Relaxed crystal structures

CaSbO2Br (P21/m), relaxed in r2SCANh:
{"group": "P2_1/m", "cell": {"a": 6.776, "b": 4.039, "c": 7.622, "beta": 104.4}, "sites": [["Ca", "2e", 0.1736, 0.25, 0.4249], ["Sb", "2e", 0.1546, 0.25, 0.9078], ["O", "2e", 0.9696, 0.25, 0.0889], ["O", "2e", 0.9907, 0.25, 0.6564], ["Br", "2e", 0.565, 0.25, 0.3157]]}

PbSbO2Br (Cmcm), relaxed in r2SCANh:
{"group": "Cmcm", "cell": {"a": 5.682, "b": 12.862, "c": 5.484}, "sites": [["Pb", "4c", 0, 0.3889, 0.25], ["Sb", "4c", 0, 0.0748, 0.25], ["Br", "4c", 0, 0.744, 0.25], ["O", "8e", 0.2235, 0, 0]]}

PbBiO2Br (Cmcm), relaxed in r2SCANh:
{"group": "Cmcm", "cell": {"a": 5.698, "b": 12.939, "c": 5.63}, "sites": [["Pb", "4c", 0, 0.399, 0.25], ["Bi", "4c", 0, 0.0839, 0.25], ["Br", "4c", 0, 0.7456, 0.25], ["O", "8e", 0.2349, 0, 0]]}

BiCdO2Br (Cmcm), relaxed in r2SCANh:
{"group": "Cmcm", "cell": {"a": 5.671, "b": 12.392, "c": 5.497}, "sites": [["Cd", "4c", 0, 0.4221, 0.25], ["Bi", "4c", 0, 0.09, 0.25], ["Br", "4c", 0, 0.7379, 0.25], ["O", "8e", 0.2346, 0, 0]]}

BaBiO2Br (Cmcm), relaxed in r2SCANh:
{"group": "Cmcm", "cell": {"a": 5.986, "b": 13.479, "c": 5.756}, "sites": [["Ba", "4c", 0, 0.3887, 0.25], ["Bi", "4c", 0, 0.0727, 0.25], ["Br", "4c", 0, 0.7468, 0.25], ["O", "8e", 0.2228, 0, 0]]}

BaAgO2Br (Cmcm), relaxed in r2SCANh:
{"group": "Cmcm", "cell": {"a": 5.927, "b": 13.426, "c": 5.799}, "sites": [["Ba", "4c", 0, 0.3766, 0.25], ["Ag", "4c", 0, 0.0082, 0.25], ["Br", "4c", 0, 0.7509, 0.25], ["O", "8e", 0.2291, 0, 0]]}

BiPdO2Br (Cmcm), relaxed in r2SCANh:
{"group": "Cmcm", "cell": {"a": 5.565, "b": 12.221, "c": 5.475}, "sites": [["Bi", "4c", 0, 0.3921, 0.25], ["Pd", "4c", 0, 0.0254, 0.25], ["Br", "4c", 0, 0.7471, 0.25], ["O", "8e", 0.2633, 0, 0]]}

BiPdO2Br (I4mm), relaxed in r2SCANh:
{"group": "I4mm", "cell": {"a": 3.942, "c": 11.939}, "sites": [["Bi", "2a", 0, 0, 0.603], ["Pd", "2a", 0, 0, 0.9609], ["Br", "2a", 0, 0, 0.2435], ["O", "4b", 0, 0.5, 0.0005]]}

TlCdO2Br (P21/m), relaxed in r2SCANh:
{"group": "P2_1/m", "cell": {"a": 6.418, "b": 4.303, "c": 7.621, "beta": 109.41}, "sites": [["Cd", "2e", 0.1191, 0.25, 0.3976], ["Tl", "2e", 0.1638, 0.25, 0.9306], ["O", "2e", 0.9129, 0.25, 0.0822], ["O", "2e", 0.9955, 0.25, 0.6365], ["Br", "2e", 0.487, 0.25, 0.2691]]}

TlBaO2Br (P4mm), relaxed in r2SCANh:
{"group": "P4mm", "cell": {"a": 4.278, "c": 6.577}, "sites": [["Ba", "1b", 0.5, 0.5, 0.245], ["Tl", "1a", 0, 0, 0.9283], ["Br", "1a", 0, 0, 0.5022], ["O", "2c", 0.5, 0, 0.0211]]}

BaCuO2Br (Cmcm), relaxed in r2SCANh:
{"group": "Cmcm", "cell": {"a": 5.789, "b": 14.098, "c": 5.341}, "sites": [["Ba", "4c", 0, 0.379, 0.25], ["Cu", "4c", 0, 0.0047, 0.25], ["Br", "4c", 0, 0.7591, 0.25], ["O", "8e", 0.2114, 0, 0]]}

CaCuO2Br (Cmcm), relaxed in r2SCANh:
{"group": "Cmcm", "cell": {"a": 5.344, "b": 12.264, "c": 5.236}, "sites": [["Ca", "4c", 0, 0.3845, 0.25], ["Cu", "4c", 0, 0.0107, 0.25], ["Br", "4c", 0, 0.7475, 0.25], ["O", "8e", 0.2316, 0, 0]]}

PbCuO2Br (Cmcm), relaxed in r2SCANh:
{"group": "Cmcm", "cell": {"a": 5.56, "b": 12.88, "c": 5.318}, "sites": [["Pb", "4c", 0, 0.3801, 0.25], ["Cu", "4c", 0, 0.0079, 0.25], ["Br", "4c", 0, 0.7507, 0.25], ["O", "8e", 0.2222, 0, 0]]}

CaCuO2Br (I4mm), relaxed in r2SCANh:
{"group": "I4mm", "cell": {"a": 3.648, "c": 12.712}, "sites": [["Ca", "2a", 0, 0, 0.62], ["Cu", "2a", 0, 0, 0.9784], ["Br", "2a", 0, 0, 0.243], ["O", "4b", 0, 0.5, 0.008]]}

CuCdO2Br (Cmcm), relaxed in r2SCANh:
{"group": "Cmcm", "cell": {"a": 5.292, "b": 11.874, "c": 5.176}, "sites": [["Cd", "4c", 0, 0.3819, 0.25], ["Cu", "4c", 0, 0.0154, 0.25], ["Br", "4c", 0, 0.7419, 0.25], ["O", "8e", 0.2347, 0, 0]]}

PbCuO2Br (Cmmm), relaxed in r2SCANh:
{"group": "Cmmm", "cell": {"a": 5.297, "b": 13.331, "c": 5.498}, "sites": [["Pb", "4j", 0, 0.1354, 0.5], ["Cu", "4i", 0, 0.2592, 0], ["Br", "2a", 0, 0, 0], ["Br", "2c", 0.5, 0, 0.5], ["O", "8m", 0.25, 0.25, 0.2251]]}

PbCuO2Br (P21/m), relaxed in r2SCANh:
{"group": "P2_1/m", "cell": {"a": 7.089, "b": 3.698, "c": 7.821, "beta": 98.61}, "sites": [["Pb", "2e", 0.2244, 0.25, 0.4763], ["Cu", "2e", 0.0042, 0.25, 0.8672], ["O", "2e", 1.0258, 0.25, 0.103], ["O", "2e", -0.0309, 0.25, 0.6333], ["Br", "2e", 0.5725, 0.25, 0.2441]]}

PbAuO2Br (Cmcm), relaxed in r2SCANh:
{"group": "Cmcm", "cell": {"a": 5.659, "b": 12.546, "c": 5.801}, "sites": [["Pb", "4c", 0, 0.3741, 0.25], ["Au", "4c", 0, 0.0138, 0.25], ["Br", "4c", 0, 0.7406, 0.25], ["O", "8e", 0.2413, 0, 0]]}

CaCuO2Br (Cmmm), relaxed in r2SCANh:
{"group": "Cmmm", "cell": {"a": 5.209, "b": 12.775, "c": 5.329}, "sites": [["Ca", "4j", 0, 0.1423, 0.5], ["Cu", "4i", 0, 0.2618, 0], ["Br", "2a", 0, 0, 0], ["Br", "2c", 0.5, 0, 0.5], ["O", "8m", 0.25, 0.25, 0.2324]]}

CaCuO2Br (P2221), relaxed in r2SCANh:
{"group": "P222_1", "cell": {"a": 5.459, "b": 6.771, "c": 5.264}, "sites": [["Ca", "2d", 0.5, 0.8007, 0.25], ["Cu", "2c", 0, 0.0212, 0.25], ["Br", "2b", 0.2335, 0.5, 0], ["O", "2a", 0.226, 0, 0], ["O", "2a", 0.7728, 0, 0]]}
